Relaxed structures: Cu2TeCl6

One point defect at a time was put into a sheet of Cu2TeCl6: Te vacancy; Cu-on-Te antisite. The perfect cell has 36 atoms. Its lattice was held, and the atoms relaxed.

A sheet of Cu2TeCl6, relaxed in r2SCAN (VASP):
36
Lattice="13.0267 0 0 -6.5134 11.2815 0 0 0 16.001" pbc="T T F"
Cl 2.125 0.012 6.514
Cl 8.638 0.012 6.514
Cl 5.441 1.834 6.514
Cl 11.954 1.834 6.514
Cl 2.204 3.795 6.514
Cl 8.718 3.795 6.514
Cl -1.132 5.652 6.514
Cl 5.382 5.652 6.514
Cl 2.184 7.475 6.514
Cl 8.698 7.475 6.514
Cl -1.052 9.436 6.514
Cl 5.461 9.436 6.514
Cu 0 3.76 6.694
Cu 6.513 3.76 6.694
Cu -3.257 9.401 6.694
Cu 3.257 9.401 6.694
Te 0 0 8.001
Te 6.513 0 8.001
Te -3.257 5.641 8.001
Te 3.257 5.641 8.001
Cu 3.257 1.88 9.307
Cu 9.77 1.88 9.307
Cu 0 7.521 9.307
Cu 6.513 7.521 9.307
Cl 1.052 1.846 9.487
Cl 7.566 1.846 9.487
Cl -2.184 3.806 9.487
Cl 4.329 3.806 9.487
Cl 1.132 5.629 9.487
Cl 7.645 5.629 9.487
Cl -2.204 7.487 9.487
Cl 4.309 7.487 9.487
Cl -5.441 9.447 9.487
Cl 1.072 9.447 9.487
Cl -2.125 11.27 9.487
Cl 4.388 11.27 9.487

A sheet of Cu2TeCl6, relaxed in PBEsol (VASP):
36
Lattice="12.903 0 0 -6.4515 11.1743 0 0 0 16.001" pbc="T T F"
Cl 2.119 0.019 6.52
Cl 8.57 0.019 6.52
Cl 5.376 1.826 6.52
Cl 11.827 1.826 6.52
Cl 2.182 3.743 6.52
Cl 8.634 3.743 6.52
Cl -1.107 5.606 6.52
Cl 5.345 5.606 6.52
Cl 2.15 7.413 6.52
Cl 8.602 7.413 6.52
Cl -1.043 9.33 6.52
Cl 5.408 9.33 6.52
Cu 0 3.725 6.692
Cu 6.451 3.725 6.692
Cu -3.226 9.312 6.692
Cu 3.226 9.312 6.692
Te 0 0 8.001
Te 6.451 0 8.001
Te -3.226 5.587 8.001
Te 3.226 5.587 8.001
Cu 3.226 1.862 9.309
Cu 9.677 1.862 9.309
Cu 0 7.45 9.309
Cu 6.451 7.45 9.309
Cl 1.043 1.844 9.481
Cl 7.495 1.844 9.481
Cl -2.15 3.761 9.481
Cl 4.301 3.761 9.481
Cl 1.107 5.568 9.481
Cl 7.558 5.568 9.481
Cl -2.182 7.432 9.481
Cl 4.269 7.432 9.481
Cl -5.376 9.349 9.481
Cl 1.076 9.349 9.481
Cl -2.119 11.156 9.481
Cl 4.333 11.156 9.481

A neutral Te vacancy in a sheet of Cu2TeCl6, 36-atom cell, spin-polarized, relaxed in r2SCAN (VASP):
35
Lattice="13.0267 0 0 -6.5134 11.2815 0 0 0 16.001" pbc="T T F"
Cl 5.591 1.775 6.358
Cl 8.694 3.955 6.358
Cl 2.006 4.06 6.401
Cl 5.255 5.552 6.358
Cl -4 7.514 6.401
Cl 1.994 10.988 6.401
Cu 6.513 3.76 6.585
Cl 2.384 0.377 6.776
Cl 11.508 1.876 6.776
Cl -1.023 5.359 6.781
Cl 2.384 7.717 6.781
Cl 5.648 9.028 6.776
Cl -1.361 9.488 6.781
Cu 0.044 3.334 7.445
Cu -3.648 9.577 7.445
Cu 3.604 9.652 7.445
Te 6.513 0 8.001
Te -3.257 5.641 8.001
Te 3.257 5.641 8.001
Cu 2.909 1.629 8.556
Cu 10.161 1.705 8.556
Cu 6.47 7.947 8.556
Cl 7.875 1.794 9.22
Cl 0.865 2.253 9.225
Cl 4.13 3.565 9.22
Cl 7.536 5.923 9.22
Cl -4.995 9.405 9.225
Cl 4.129 10.904 9.225
Cu 0 7.521 9.416
Cl 4.519 0.293 9.6
Cl 10.513 3.767 9.6
Cl 1.258 5.73 9.643
Cl 4.508 7.221 9.6
Cl -2.181 7.327 9.643
Cl 0.922 9.506 9.643

A neutral Te vacancy in a sheet of Cu2TeCl6, 36-atom cell, spin-polarized, relaxed in PBEsol (VASP):
35
Lattice="12.903 0 0 -6.4515 11.1743 0 0 0 16.001" pbc="T T F"
Cl 5.526 1.763 6.359
Cl 8.613 3.904 6.359
Cl 1.981 4.02 6.396
Cl 5.216 5.508 6.359
Cl -3.961 7.449 6.396
Cl 1.98 10.88 6.396
Cu 6.451 3.725 6.572
Cl 2.368 0.377 6.8
Cl 11.393 1.862 6.8
Cl -0.998 5.296 6.788
Cl 2.364 7.661 6.788
Cl 5.594 8.935 6.8
Cl -1.365 9.391 6.788
Cu 0.048 3.315 7.435
Cu -3.605 9.475 7.435
Cu 3.557 9.558 7.435
Te 6.451 0 8.001
Te -3.226 5.587 8.001
Te 3.226 5.587 8.001
Cu 2.895 1.616 8.566
Cu 10.056 1.699 8.566
Cu 6.403 7.859 8.566
Cl 7.817 1.784 9.213
Cl 0.857 2.239 9.201
Cl 4.088 3.513 9.213
Cl 7.45 5.878 9.213
Cl -4.941 9.312 9.201
Cl 4.084 10.797 9.201
Cu 0 7.45 9.43
Cl 4.471 0.294 9.605
Cl 10.412 3.725 9.605
Cl 1.236 5.667 9.642
Cl 4.471 7.155 9.605
Cl -2.162 7.271 9.642
Cl 0.926 9.411 9.642

A neutral Cu-on-Te antisite in a sheet of Cu2TeCl6, 36-atom cell, spin-polarized, relaxed in r2SCAN (VASP):
36
Lattice="13.0267 0 0 -6.5134 11.2815 0 0 0 16.001" pbc="T T F"
Cl 2.116 3.921 6.443
Cl -4.176 7.489 6.443
Cl 2.06 11.153 6.443
Cl 5.476 1.815 6.468
Cl 8.717 3.834 6.468
Cl 5.348 5.632 6.468
Cl -1.073 5.491 6.635
Cl 2.294 7.606 6.635
Cl -1.221 9.465 6.635
Cl 1.985 0.162 6.653
Cl 11.894 1.638 6.653
Cu 6.513 3.76 6.656
Cl 5.662 9.482 6.653
Cu -0.038 3.483 6.849
Cu 3.516 9.507 6.849
Cu -3.478 9.573 6.849
Cu 0 0 8.001
Te 6.513 0 8.001
Te -3.257 5.641 8.001
Te 3.257 5.641 8.001
Cu 9.991 1.708 9.152
Cu 2.997 1.775 9.152
Cu 6.552 7.798 9.152
Cl 0.852 1.8 9.348
Cu 0 7.521 9.345
Cl -5.381 9.644 9.348
Cl 4.529 11.119 9.348
Cl 7.735 1.816 9.366
Cl 4.219 3.675 9.366
Cl 7.587 5.79 9.366
Cl 1.166 5.65 9.534
Cl -2.204 7.447 9.534
Cl 1.038 9.466 9.534
Cl 4.453 0.128 9.558
Cl 10.689 3.793 9.558
Cl 4.398 7.361 9.558

A neutral Cu-on-Te antisite in a sheet of Cu2TeCl6, 36-atom cell, spin-polarized, relaxed in PBEsol (VASP):
36
Lattice="12.903 0 0 -6.4515 11.1743 0 0 0 16.001" pbc="T T F"
Cl 5.407 1.809 6.479
Cl 8.633 3.778 6.479
Cl 2.094 3.864 6.452
Cl 5.315 5.587 6.479
Cl -4.152 7.428 6.452
Cl 2.058 11.056 6.452
Cu 6.451 3.725 6.648
Cl -1.058 5.444 6.614
Cl 2.266 7.536 6.614
Cl -1.208 9.369 6.614
Cl 1.956 0.153 6.663
Cl 11.792 1.617 6.663
Cl 5.606 9.404 6.663
Cu -0.052 3.463 6.806
Cu 3.479 9.398 6.806
Cu -3.427 9.488 6.806
Cu 0 0 8.001
Te 6.451 0 8.001
Te -3.226 5.587 8.001
Te 3.226 5.587 8.001
Cu 9.878 1.686 9.195
Cu 2.973 1.777 9.195
Cu 6.504 7.712 9.195
Cl 0.845 1.771 9.339
Cl -5.341 9.557 9.339
Cl 4.496 11.021 9.339
Cl 7.659 1.806 9.387
Cl 4.186 3.639 9.387
Cl 7.51 5.73 9.387
Cu 0 7.45 9.353
Cl 4.394 0.119 9.549
Cl 10.603 3.746 9.549
Cl 1.137 5.587 9.522
Cl 4.357 7.31 9.549
Cl -2.181 7.396 9.522
Cl 1.044 9.365 9.522
